Relaxed crystal structures

WCl6 (R-3), relaxed in r2SCAN+D4:
{"group": "R-3", "cell": {"a": 6.126, "c": 16.788}, "sites": [["W", "3a", 0, 0, 0], ["Cl", "18f", 0.0052, 0.308, 0.0789]]}

WCl6 (R-3), relaxed in r2SCAN:
{"group": "R-3", "cell": {"a": 6.254, "c": 17.109}, "sites": [["W", "3a", 0, 0, 0], ["Cl", "18f", 0.0059, 0.3024, 0.0774]]}

WCl6 (Cm), relaxed in r2SCAN+D4:
{"group": "Cm", "cell": {"a": 6.035, "b": 10.268, "c": 6.44, "beta": 112.01}, "sites": [["W", "2a", 0, 0, 0], ["Cl", "2a", 0.3626, 0, 0.2945], ["Cl", "2a", 0.2577, 0, 0.8099], ["Cl", "4b", 0.8961, 0.149, 0.217], ["Cl", "4b", 0.7942, 0.1505, 0.7325]]}

WTe2Cl4 (Cm), no spin, relaxed in r2SCAN+D4:
{"group": "Cm", "cell": {"a": 6.597, "b": 10.607, "c": 6.065, "beta": 104.76}, "sites": [["W", "2a", 0, 0, 0], ["Te", "2a", 0.4467, 0, 0.2111], ["Te", "2a", 0.2731, 0, 0.76], ["Cl", "4b", 1.0072, 0.153, 0.2723], ["Cl", "4b", 0.792, 0.1461, 0.7582]]}

CdWCl6 (P-6m2), relaxed in r2SCAN+D4:
{"group": "P-6m2", "cell": {"a": 6.834, "c": 6.827}, "sites": [["Cd", "1a", 0, 0, 0], ["W", "1c", "1/3", "2/3", 0], ["Cl", "6n", 0.1789, 0.8211, 0.2286]]}

CdWCl6 (P-6m2), no spin, relaxed in r2SCAN+D4:
{"group": "P-6m2", "cell": {"a": 6.885, "c": 6.79}, "sites": [["Cd", "1a", 0, 0, 0], ["W", "1c", "1/3", "2/3", 0], ["Cl", "6n", 0.1814, 0.8186, 0.2241]]}

ZnWTe2Cl2 (P3m1), relaxed in r2SCAN+D4:
{"group": "P3m1", "cell": {"a": 3.544, "c": 13.271}, "sites": [["W", "1a", 0, 0, 0], ["Te", "1b", "1/3", "2/3", 0.1354], ["Te", "1b", "1/3", "2/3", 0.8647], ["Cl", "1a", 0, 0, 0.3952], ["Zn", "1b", "1/3", "2/3", 0.4977], ["Cl", "1c", "2/3", "1/3", 0.6001]]}
